Relaxed structures from a DFT study of these cases:
- an O vacancy with added H near the interface of amorphous Al2O3 on amorphous InGaZnO4
- an O vacancy near the interface of amorphous Al2O3 on amorphous InGaZnO4

They can include metastable forms and reference structures, such as a clean host or a free molecule. Learned potentials proposed many of the starting structures, and made any amorphous part.

A periodic cell (Al52Ga20HIn20O157Zn20, charge +3), relaxed in HSE06:
270
Lattice="11 0 0 0 11 0 0 0 25.6374" pbc="T T T"
O 7.55 9.451 0.232
O 0.252 9.896 0.188
Ga 8.284 3.713 0.301
In 2.57 3.955 0.49
O 5.652 7.17 0.61
Zn 6.937 0.23 0.706
Zn 3.555 0.564 0.696
Ga 5.678 5.297 1.047
O 8.949 5.302 1.043
In 9.39 9.08 1.033
In 10.92 6.124 1.129
In 3.554 7.494 1.095
O 1.381 7.707 1.129
O 5.849 3.242 1.158
O 3.828 5.376 1.324
O 9.093 2.666 1.615
Zn 0.005 2.895 1.634
O 0.389 0.949 1.714
O 3.092 2.218 1.676
O 3.289 9.896 1.694
Zn 1.418 9.658 1.79
O 0.905 4.518 2.172
O 5.801 0.326 2.38
O 8.733 10.606 2.427
O 9.63 7.527 2.498
Ga 5.757 2.156 2.563
O 6.373 5.612 2.834
Zn 8.412 5.807 2.88
Ga 10.299 0.327 3.031
O 4.278 7.737 3.086
O 0.338 9.745 3.44
Ga 2.852 2.078 3.463
Zn 8.838 2.919 3.5
In 4.205 9.926 3.541
O 7.12 2.164 3.819
O 1.065 6.751 3.764
O 4.596 2.745 3.903
Zn 4.975 4.752 3.939
Ga 10.709 7.981 3.919
Ga 1.344 4.915 3.964
In 7.316 10.961 4.095
O 9.321 4.609 4.237
O 1.577 3.056 4.268
Zn 2.887 7.154 4.306
In 6.011 7.395 4.269
O 2.911 0.5 4.429
O 10.064 1.487 4.44
O 5.953 9.458 4.497
O 3.205 5.213 4.595
O 7.88 6.979 4.996
Zn 1.455 10.149 5.001
O 2.929 8.92 5.104
O 8.686 10.1 5.433
Ga 5.839 2.54 5.453
O 6.201 4.365 5.517
Zn 0.17 2.935 5.593
O 10.623 8.187 5.713
O 6.675 1 5.949
O 0.883 4.932 5.949
In 8.282 5.099 5.924
O 5.012 6.94 6.106
In 9.69 0.569 6.407
In 2.828 4.15 6.432
Zn 2.97 1.003 6.482
In 8.638 8.296 6.521
O 4.285 2.488 6.594
O 0.682 10.789 6.649
Zn 0.314 6.622 6.671
In 3.882 8.444 6.897
O 1.643 2.458 7.02
O 9.81 2.623 7.012
Zn 5.669 5.487 7.308
O 9.416 6.407 7.334
O 4.179 10.58 7.263
O 1.755 7.829 7.554
In 6.432 10.927 7.652
O 7.494 4.487 7.774
O 7.072 8.922 7.778
Ga 0.79 9.409 7.846
O 4.048 4.598 8.084
O 8.478 0.517 8.163
In 8.147 2.641 8.517
Ga 4.489 2.769 8.527
In 0.309 2.903 8.582
O 10.118 9.211 8.636
O 6.148 1.952 8.662
Zn 8.631 5.587 8.95
O 4.202 8.511 8.994
Ga 3.912 10.447 9.133
O 5.949 6.247 9.203
O 1.998 9.911 9.251
O 3.439 1.347 9.404
Zn 2.337 7.866 9.527
O 9.615 3.889 9.572
In 6.28 8.265 9.583
O 10.943 1.224 9.725
O 1.785 3.722 9.79
O 5.735 10.471 9.786
In 9.353 0.001 10.007
Ga 9.975 8.015 10.054
Zn 1.626 0.513 10.174
Ga 4.717 5.346 10.191
O 0.532 7.101 10.181
O 8.36 7.12 10.177
O 4.623 3.506 10.385
Zn 6.202 1.337 10.566
O 8.154 1.657 10.615
O 3.189 6.452 10.639
In 1.306 5.371 10.909
Ga 2.998 2.805 10.977
O 9.798 9.406 11.325
In 9.421 3.062 11.6
O 2.11 1.396 11.784
Zn 7.513 6.34 11.83
O 5.388 5.966 11.931
Ga 4.208 7.529 11.947
O 5.861 8.52 11.943
O 3.297 9.285 11.877
O 5.24 1.189 12.218
O 0.036 4.283 12.163
O 8.083 4.543 12.271
Zn 4.947 10.313 12.337
O 2.712 4.158 12.356
O 10.09 1.337 12.783
Ga 0.897 1.098 13.119
Ga 9.797 8.773 13.064
O 8.243 7.696 13.184
Zn 4.15 5.082 13.339
Al 1.258 3.963 13.359
O 0.518 7.972 13.429
Ga 2.219 8.969 13.356
O 3.292 7.236 13.523
Ga 5.802 1.996 13.722
Al 7.299 4.128 13.748
Ga 6.655 8.445 13.747
O 5.562 3.819 13.782
O 1.336 10.556 13.946
O 7.669 2.385 13.979
O 6.221 10.194 14.068
O 1.144 2.509 14.241
O 1.323 5.256 14.454
O 9.487 9.871 14.492
In 9.129 0.998 14.685
Al 0.711 6.84 14.816
O 7.386 5.45 14.928
O 3.088 9.206 15.067
O 5.719 7.563 15.202
O 5.218 1.423 15.391
O 4.064 5.671 15.363
Al 3.659 7.507 15.381
O 10.145 7.087 15.586
Al 1.868 10.33 15.713
Al 6.114 10.907 15.68
Al 5.763 5.638 15.818
O 2.945 3.366 15.899
Al 9.78 8.883 15.948
Al 2.371 5.068 16.031
Al 8.513 6.406 16.009
O 1.987 6.951 16.019
O 10.37 1.961 16.089
Al 1.269 2.481 16.059
O 7.775 0.249 16.198
O 2.062 0.931 16.331
O 8.146 8.195 16.279
O 0.366 9.559 16.422
Al 4.475 2.716 16.456
O 5.709 4.024 16.714
O 0.549 4.126 16.654
O 5.487 9.719 16.786
Al 9.813 3.405 16.946
Al 6.469 8.187 16.91
O 8.891 4.966 17.005
O 8.057 2.688 17.296
O 6.732 6.312 17.273
O 4.057 7.637 17.32
Al 7.25 4.205 17.568
H 10.865 5.753 17.712
O 2.652 10.063 17.661
Al 7.877 1.03 17.795
O 2.558 5.173 17.845
O 4.21 1.845 17.946
Al 4.172 9.294 17.876
Al 0.899 9.488 18.144
Al 2.551 0.94 18.187
O 1.427 2.392 18.206
Al 2.732 6.856 18.272
Al 1.216 4.165 18.494
O 6.449 0.445 18.643
O 1.304 7.842 18.601
O 10.174 3.359 18.721
O 0.004 5.666 18.669
O 6.749 8.424 18.68
O 10.142 9.017 18.679
O 9.338 0.733 18.754
O 0.827 0.091 18.953
Al 10.875 1.707 18.982
Al 7.18 6.718 19.114
O 7.453 4.65 19.279
O 8.925 6.693 19.317
Al 10.622 7.411 19.347
Al 9.32 4.89 19.371
Al 5.07 1.415 19.489
O 4.548 9.285 19.632
Al 9.472 10.254 19.729
Al 6.368 9.889 19.813
O 3.312 0.755 19.901
O 3.431 6.718 19.922
O 1.774 4.25 20.29
O 5.918 6.298 20.284
O 5.95 2.736 20.437
O 7.969 10.144 20.532
O 0.446 1.806 20.657
Al 4.837 7.689 20.735
Al 0.986 0.069 20.841
Al 6.083 4.549 20.796
O 5.553 0.283 20.892
O 2.05 9.636 20.867
O 9.783 4.662 21.028
Al 2.92 5.442 21.011
O 0.105 7.306 21.012
Al 3.749 10.353 21
O 10.417 10.31 21.164
O 6.221 8.695 21.415
Al 1.327 3.006 21.502
O 4.324 4.504 21.594
Al 6.568 1.607 21.821
Al 1.668 8.083 21.799
Al 0.088 5.705 21.938
O 3.64 8.237 22.002
O 8.226 2.313 22.248
O 1.871 6.239 22.183
Al 7.565 9.569 22.159
O 7.153 4.829 22.275
Al 8.816 4.15 22.442
O 2.686 2.397 22.495
O 1.033 0.296 22.633
O 0.514 3.99 22.675
O 3.869 10.892 22.784
Al 4.12 3.335 22.922
Al 10.583 10.159 22.947
O 6.978 0.072 23.013
O 9.027 9.025 23.022
O 5.588 2.368 23.122
O 9.778 5.883 23.157
Al 2.483 0.811 23.346
O 0.719 8.721 23.275
O 5.002 6.403 23.539
Al 4.149 7.886 23.639
Al 6.551 5.736 23.694
Al 9.261 7.416 23.797
Al 5.349 10.814 23.766
Al 8.676 1.678 23.862
O 9.974 0.505 24.187
O 9.31 3.495 24.182
O 7.556 7.127 24.193
O 5.377 9.098 24.223
Al 0.085 3.922 24.348
O 4.041 3.454 24.683
O 2.843 8.055 24.784
O 2.155 0.546 25.009
Al 5.711 2.642 25.013
Al 1.041 8.352 25.017
O 6.673 4.579 25.065
O 5.203 0.798 25.246
O 7.496 1.944 25.183
O 0.992 5.135 25.213
Al 6.551 8.2 25.194
O 0.575 2.567 25.343
O 10.244 7.641 25.255
Al 0.43 0.74 25.486

A periodic cell (Al52Ga20HIn20O157Zn20, charge +3), relaxed in HSE06:
270
Lattice="11 0 0 0 11 0 0 0 25.6374" pbc="T T T"
O 0.255 9.898 0.213
Ga 8.298 3.715 0.306
O 7.552 9.444 0.252
In 2.578 3.957 0.498
O 5.666 7.169 0.639
Zn 6.934 0.218 0.727
Zn 3.546 0.569 0.711
In 9.394 9.08 1.049
Ga 5.686 5.294 1.064
O 8.966 5.303 1.052
In 10.932 6.124 1.132
In 3.564 7.492 1.107
O 1.391 7.707 1.148
O 5.846 3.235 1.179
O 3.836 5.374 1.345
O 9.097 2.672 1.629
Zn 0.009 2.906 1.628
O 0.388 0.961 1.722
O 3.084 2.222 1.693
O 3.293 9.906 1.716
Zn 1.425 9.657 1.806
O 0.911 4.523 2.191
O 5.812 0.328 2.412
O 8.739 10.608 2.448
O 9.637 7.529 2.518
Ga 5.774 2.158 2.588
O 6.386 5.609 2.852
Zn 8.426 5.808 2.885
Ga 10.306 0.336 3.041
O 4.285 7.743 3.102
Ga 2.859 2.086 3.48
Zn 8.853 2.925 3.514
O 0.347 9.755 3.458
In 4.215 9.933 3.559
O 7.133 2.174 3.846
O 1.079 6.759 3.794
O 4.606 2.75 3.925
Zn 4.982 4.756 3.949
Ga 10.719 7.988 3.933
Ga 1.356 4.923 3.979
In 7.324 10.965 4.115
O 1.595 3.068 4.3
O 9.334 4.616 4.252
Zn 2.901 7.164 4.329
In 6.019 7.399 4.279
O 2.921 0.511 4.453
O 10.077 1.495 4.456
O 5.96 9.462 4.522
O 3.218 5.221 4.617
O 7.883 6.986 5.02
Zn 1.463 10.159 5.018
O 2.939 8.933 5.125
Ga 5.851 2.55 5.475
O 6.208 4.377 5.54
O 8.692 10.11 5.454
Zn 0.184 2.947 5.617
O 10.631 8.2 5.728
In 8.299 5.108 5.938
O 6.682 1.009 5.972
O 0.898 4.942 5.976
O 5.012 6.949 6.115
In 9.7 0.579 6.42
Zn 2.987 1.014 6.497
In 2.843 4.162 6.452
In 8.645 8.304 6.533
O 4.299 2.505 6.625
Zn 0.328 6.637 6.682
O 0.692 10.803 6.668
In 3.899 8.461 6.915
O 9.835 2.627 7.038
O 1.666 2.471 7.052
Zn 5.686 5.495 7.302
O 9.431 6.42 7.348
O 4.19 10.595 7.292
O 1.764 7.846 7.573
In 6.446 10.94 7.678
O 7.521 4.486 7.789
O 7.087 8.937 7.798
Ga 0.802 9.426 7.866
O 4.065 4.61 8.123
O 8.496 0.529 8.184
In 8.169 2.648 8.541
Ga 4.496 2.769 8.559
In 0.332 2.907 8.608
O 6.162 1.967 8.69
O 10.133 9.229 8.665
Zn 8.655 5.592 8.961
O 4.212 8.519 9.017
O 5.964 6.263 9.182
Ga 3.921 10.454 9.161
O 2.004 9.928 9.276
O 3.448 1.355 9.443
Zn 2.339 7.878 9.54
O 9.646 3.899 9.598
In 6.3 8.272 9.598
O 10.96 1.249 9.783
O 1.794 3.732 9.839
O 5.747 10.484 9.809
In 9.376 0.005 10.026
Ga 4.706 5.357 10.133
Ga 9.985 8.024 10.076
Zn 1.643 0.521 10.222
O 0.539 7.107 10.203
O 8.374 7.121 10.188
O 4.624 3.522 10.418
Zn 6.225 1.35 10.588
O 8.176 1.662 10.634
O 3.192 6.453 10.641
In 1.306 5.384 10.944
Ga 3.008 2.82 11.018
O 9.823 9.412 11.352
In 9.464 3.051 11.616
O 2.119 1.42 11.834
Zn 7.539 6.322 11.836
O 5.416 5.978 11.89
Ga 4.229 7.541 11.925
O 5.883 8.529 11.937
O 3.319 9.306 11.858
O 5.259 1.204 12.235
O 0.058 4.302 12.225
O 8.119 4.527 12.283
Zn 4.976 10.324 12.325
O 2.721 4.177 12.427
O 10.097 1.315 12.805
Ga 9.827 8.761 13.087
Ga 0.9 1.096 13.161
O 8.268 7.697 13.169
Zn 4.254 5.064 13.261
Al 1.273 3.965 13.422
O 0.558 7.972 13.435
Ga 2.262 8.993 13.354
O 3.321 7.262 13.505
Ga 5.839 1.987 13.745
Ga 6.693 8.457 13.737
O 5.617 3.811 13.789
Al 7.356 4.116 13.771
O 7.701 2.37 14.024
O 1.361 10.553 13.972
O 6.247 10.206 14.055
O 1.092 2.511 14.3
O 9.513 9.826 14.536
O 1.251 5.217 14.607
In 9.124 0.932 14.703
Al 0.759 6.896 14.847
O 7.43 5.467 14.918
O 3.178 9.256 15.041
O 5.759 7.587 15.191
O 4.161 5.689 15.291
Al 3.763 7.563 15.344
O 5.213 1.416 15.402
O 10.184 7.049 15.617
Al 1.924 10.312 15.741
Al 6.099 10.887 15.679
Al 5.835 5.634 15.811
O 2.928 3.388 15.904
H 0.263 4.697 15.916
Al 2.59 5.144 15.985
O 2.107 6.993 15.952
Al 9.816 8.846 16.01
Al 1.244 2.436 16.116
Al 8.547 6.367 16.085
O 7.757 0.192 16.213
O 10.317 1.857 16.159
O 2.095 0.925 16.345
O 8.185 8.162 16.323
O 0.427 9.512 16.419
Al 4.461 2.703 16.469
O 0.326 4.039 16.62
O 5.684 4.03 16.719
O 5.497 9.696 16.789
Al 6.502 8.179 16.935
Al 9.629 3.249 17.021
O 8.812 4.854 16.997
O 6.739 6.311 17.274
O 4.103 7.612 17.327
O 7.925 2.595 17.352
Al 7.196 4.155 17.636
O 2.682 10.046 17.655
Al 7.842 0.928 17.831
O 2.507 5.178 17.774
Al 4.197 9.271 17.896
O 4.193 1.858 17.972
O 1.366 2.452 18.133
Al 2.535 0.946 18.207
Al 0.93 9.454 18.157
Al 2.771 6.835 18.284
Al 1.19 4.247 18.583
O 1.358 7.81 18.594
O 6.403 0.384 18.672
O 10.05 3.256 18.749
O 6.745 8.404 18.706
O 10.19 8.951 18.656
O 9.328 0.634 18.75
O 0.859 0.097 18.922
O 0.039 5.551 18.9
Al 10.843 1.672 18.981
Al 7.191 6.687 19.134
O 7.43 4.645 19.314
O 8.927 6.671 19.264
Al 10.686 7.274 19.295
Al 9.399 4.888 19.373
Al 5.055 1.395 19.517
O 4.541 9.258 19.656
Al 9.475 10.151 19.728
O 3.304 0.74 19.917
O 3.47 6.658 19.916
Al 6.358 9.855 19.851
O 1.912 4.151 20.296
O 5.94 6.295 20.328
O 5.943 2.712 20.459
O 7.973 10.095 20.546
O 0.476 1.797 20.632
Al 0.993 0.062 20.834
Al 6.103 4.537 20.816
Al 4.84 7.665 20.757
O 5.543 0.262 20.923
O 2.042 9.621 20.861
Al 2.946 5.41 21.035
O 0.062 7.346 21.022
Al 3.742 10.324 21.02
O 9.729 4.641 21.07
O 10.425 10.305 21.153
Al 1.36 2.974 21.514
O 6.206 8.687 21.451
O 4.356 4.502 21.645
Al 6.563 1.583 21.84
Al 1.628 8.069 21.791
Al 0.05 5.706 21.905
O 3.626 8.212 22.005
O 1.845 6.224 22.138
Al 7.567 9.548 22.183
O 8.217 2.282 22.267
O 7.142 4.802 22.316
O 2.706 2.372 22.525
Al 8.79 4.103 22.459
O 1.033 0.295 22.627
O 0.53 3.977 22.657
O 3.862 10.858 22.807
Al 4.135 3.315 22.947
Al 10.585 10.153 22.942
O 6.985 0.053 23.035
O 9.037 9.017 23.036
O 5.588 2.329 23.152
O 9.815 5.874 23.2
O 0.725 8.726 23.29
Al 2.482 0.789 23.36
O 5.007 6.414 23.582
Al 4.146 7.893 23.648
Al 6.552 5.733 23.718
Al 9.278 7.408 23.812
Al 5.35 10.809 23.782
Al 8.671 1.653 23.881
O 9.979 0.492 24.196
O 9.31 3.479 24.189
O 7.567 7.124 24.205
O 5.378 9.095 24.244
Al 0.089 3.936 24.329
O 4.057 3.449 24.706
O 2.846 8.059 24.802
O 2.149 0.539 25.022
Al 5.715 2.623 25.041
Al 1.045 8.36 25.033
O 6.685 4.579 25.094
O 7.499 1.933 25.206
O 1.007 5.13 25.221
Al 6.554 8.192 25.207
O 5.203 0.784 25.273
O 0.569 2.573 25.339
O 10.253 7.646 25.276
Al 0.426 0.743 25.496

A periodic cell (Al52Ga20HIn20O157Zn20, charge +1), relaxed in HSE06:
270
Lattice="11 0 0 0 11 0 0 0 25.6374" pbc="T T T"
O 7.574 9.46 0.239
O 0.264 9.905 0.227
Ga 8.304 3.742 0.3
In 2.591 3.962 0.483
O 5.694 7.187 0.634
Zn 6.917 0.228 0.669
Zn 3.545 0.562 0.683
Ga 5.693 5.309 1.062
O 8.979 5.322 1.067
In 10.951 6.133 1.147
In 3.581 7.52 1.075
O 1.394 7.71 1.13
In 9.409 9.078 1.053
O 5.849 3.234 1.172
O 3.841 5.396 1.304
O 3.071 2.23 1.645
O 9.091 2.685 1.618
Zn 0.003 2.897 1.619
O 3.341 9.83 1.605
O 0.395 0.961 1.726
Zn 1.462 9.654 1.814
O 0.917 4.495 2.196
O 5.828 0.309 2.351
O 9.661 7.536 2.527
O 8.799 10.575 2.487
Ga 5.813 2.133 2.573
O 6.391 5.588 2.854
Zn 8.447 5.805 2.91
Ga 10.363 0.31 3.077
O 4.304 7.718 3.077
Ga 2.86 2.054 3.441
Zn 8.86 2.885 3.516
O 0.408 9.741 3.482
In 4.273 9.905 3.476
O 1.079 6.736 3.745
O 7.161 2.1 3.834
O 4.613 2.708 3.889
Ga 10.754 7.993 3.949
Zn 4.996 4.713 3.966
Ga 1.367 4.894 3.976
In 7.372 10.939 4.127
O 2.935 0.398 4.173
O 9.317 4.578 4.26
Zn 2.898 7.144 4.279
In 6.032 7.36 4.27
O 1.648 3.036 4.357
O 6.023 9.416 4.436
O 10.117 1.477 4.482
O 3.224 5.207 4.598
O 7.9 6.945 5.017
Zn 1.606 10.219 5.005
O 2.977 8.876 5.113
Ga 5.737 2.459 5.494
O 6.179 4.27 5.534
O 8.73 10.114 5.513
Zn 0.154 2.97 5.655
O 10.634 8.164 5.745
O 0.875 4.931 5.917
In 8.263 5.053 5.942
O 6.591 0.929 5.952
O 5.063 6.888 6.113
In 2.812 4.096 6.415
In 9.769 0.574 6.478
O 4.181 2.398 6.611
In 8.653 8.275 6.559
Zn 0.294 6.582 6.697
O 0.82 10.789 6.697
In 3.893 8.359 6.906
Zn 2.785 0.982 7.057
O 9.771 2.632 7.05
O 1.535 2.548 7.162
Zn 5.662 5.437 7.336
O 4.177 10.455 7.286
O 9.406 6.362 7.363
O 1.76 7.752 7.566
In 6.403 10.866 7.669
O 7.458 4.466 7.778
O 7.072 8.864 7.82
Ga 0.812 9.342 7.851
O 4.039 4.55 8.069
O 8.45 0.487 8.163
In 8.111 2.612 8.525
Ga 4.445 2.741 8.565
O 10.116 9.15 8.59
O 6.109 1.93 8.69
In 0.258 3.035 8.758
Zn 8.583 5.553 8.983
O 4.203 8.385 9.023
O 3.345 1.215 9.136
O 5.915 6.169 9.239
Ga 3.909 10.292 9.166
O 1.983 9.814 9.296
Zn 2.303 7.738 9.533
O 10.974 1.157 9.587
O 9.49 3.86 9.632
In 6.298 8.182 9.639
O 1.794 3.939 9.846
O 5.714 10.417 9.794
In 9.367 10.994 9.992
Zn 1.661 0.514 10.124
Ga 9.925 7.99 10.051
Ga 4.653 5.307 10.226
O 0.459 7.049 10.207
O 8.314 7.08 10.211
O 4.504 3.451 10.413
Zn 6.181 1.266 10.576
O 8.128 1.587 10.619
O 3.145 6.416 10.722
Ga 2.838 2.978 11.103
In 1.173 5.453 11.239
O 9.725 9.403 11.28
O 2.18 1.384 11.731
In 9.309 2.908 11.742
O 0.218 3.611 11.906
O 5.386 5.899 11.95
Zn 7.528 6.25 11.943
O 5.87 8.468 11.948
O 3.346 9.311 11.874
Ga 4.213 7.497 11.964
O 5.276 1.181 12.244
Zn 4.969 10.305 12.4
O 8.239 4.544 12.46
O 2.739 4.132 12.59
O 10.134 1.147 12.8
Ga 0.951 1.129 13.086
Ga 9.767 8.872 13.056
O 8.257 7.731 13.173
Al 1.121 3.909 13.371
Zn 4.338 4.936 13.41
O 0.661 5.558 13.437
O 0.514 8.194 13.376
Ga 2.26 9.027 13.36
O 3.289 7.27 13.51
Ga 5.933 2.006 13.705
Ga 6.66 8.416 13.769
O 7.795 2.217 13.851
O 5.841 3.822 13.927
O 1.496 10.653 13.964
Al 7.678 4.054 14.057
O 6.221 10.165 14.082
O 1.105 2.498 14.304
O 9.487 9.891 14.537
Al 0.612 6.843 14.56
In 9.262 1.006 14.782
H 9.259 3.829 15.001
O 7.446 5.55 15.035
O 3.068 9.148 15.117
O 5.746 7.579 15.23
Al 3.616 7.441 15.342
O 5.303 1.434 15.382
O 4.131 5.652 15.371
O 10.169 7.147 15.506
O 1.932 6.665 15.676
Al 1.934 10.365 15.728
Al 6.156 10.902 15.69
O 3.039 3.377 15.856
Al 5.824 5.68 15.866
Al 9.84 8.897 15.969
Al 1.336 2.489 16.114
Al 8.622 6.439 16.069
O 7.806 0.256 16.224
Al 2.453 5.016 16.181
O 2.186 0.964 16.326
O 10.484 1.886 16.285
Al 4.571 2.729 16.439
O 0.674 4.219 16.393
O 8.216 8.206 16.365
O 0.422 9.602 16.409
Al 9.835 3.536 16.716
O 5.752 4.061 16.766
O 5.508 9.71 16.8
Al 6.535 8.207 16.94
O 8.91 5.086 17.192
O 8.072 2.741 17.253
O 3.921 7.623 17.291
O 6.662 6.376 17.363
Al 7.283 4.243 17.636
O 2.692 10.109 17.671
Al 7.902 1.091 17.788
O 4.266 1.89 17.94
O 2.573 5.196 17.923
Al 4.168 9.268 17.855
O 1.489 2.496 18.121
Al 0.937 9.53 18.134
Al 2.6 1.004 18.172
Al 2.743 6.856 18.397
Al 1.107 4.283 18.535
O 6.476 0.494 18.648
O 10.262 3.433 18.552
O 1.364 7.895 18.582
O 6.749 8.471 18.715
O 10.196 9.042 18.655
O 9.343 0.764 18.756
Al 10.889 1.762 18.818
O 0.862 0.158 18.891
O 0.074 5.702 18.868
Al 7.196 6.753 19.153
O 7.451 4.693 19.334
Al 9.436 4.999 19.254
Al 10.679 7.383 19.307
O 8.924 6.781 19.354
Al 5.1 1.458 19.484
O 4.545 9.301 19.63
Al 9.48 10.266 19.697
Al 6.374 9.931 19.804
O 3.335 0.815 19.893
O 3.466 6.728 19.992
O 1.84 4.235 20.321
O 5.945 6.352 20.348
O 0.444 1.864 20.547
O 5.969 2.762 20.457
O 7.982 10.162 20.523
Al 0.974 0.14 20.781
Al 6.137 4.586 20.793
Al 4.854 7.729 20.77
O 5.563 0.31 20.888
O 2.049 9.701 20.862
O 9.766 4.669 20.975
O 0.106 7.413 21.024
Al 3.747 10.4 20.973
Al 2.935 5.435 21.056
O 10.423 10.356 21.134
Al 1.316 3.007 21.482
O 6.212 8.749 21.453
O 4.364 4.535 21.632
Al 6.59 1.63 21.818
Al 0.068 5.737 21.842
Al 1.656 8.127 21.792
O 3.628 8.27 22.016
Al 7.587 9.598 22.148
O 1.847 6.259 22.174
O 8.247 2.325 22.253
O 7.17 4.834 22.305
Al 8.847 4.171 22.405
O 2.688 2.427 22.503
O 1.012 0.392 22.584
O 0.475 3.982 22.651
O 3.866 10.918 22.772
Al 4.141 3.337 22.915
Al 10.596 10.205 22.911
O 6.991 0.089 23.014
O 9.047 9.053 23.011
O 5.601 2.361 23.131
O 9.792 5.909 23.116
Al 2.472 0.834 23.326
O 0.745 8.802 23.287
O 5.032 6.452 23.577
Al 4.154 7.92 23.641
Al 6.573 5.754 23.705
Al 5.351 10.838 23.742
Al 9.287 7.438 23.773
Al 8.691 1.703 23.868
O 9.982 0.517 24.193
O 9.311 3.522 24.193
O 7.584 7.148 24.194
O 5.376 9.129 24.247
Al 0.094 3.93 24.331
O 4.065 3.47 24.679
O 2.839 8.054 24.776
O 2.145 0.54 24.986
Al 5.719 2.644 25.022
Al 1.046 8.379 25.02
O 6.691 4.605 25.094
O 5.199 0.808 25.236
O 7.503 1.954 25.184
O 1.002 5.125 25.226
O 10.264 7.652 25.244
Al 6.566 8.214 25.189
O 0.566 2.568 25.335
Al 0.43 0.742 25.494
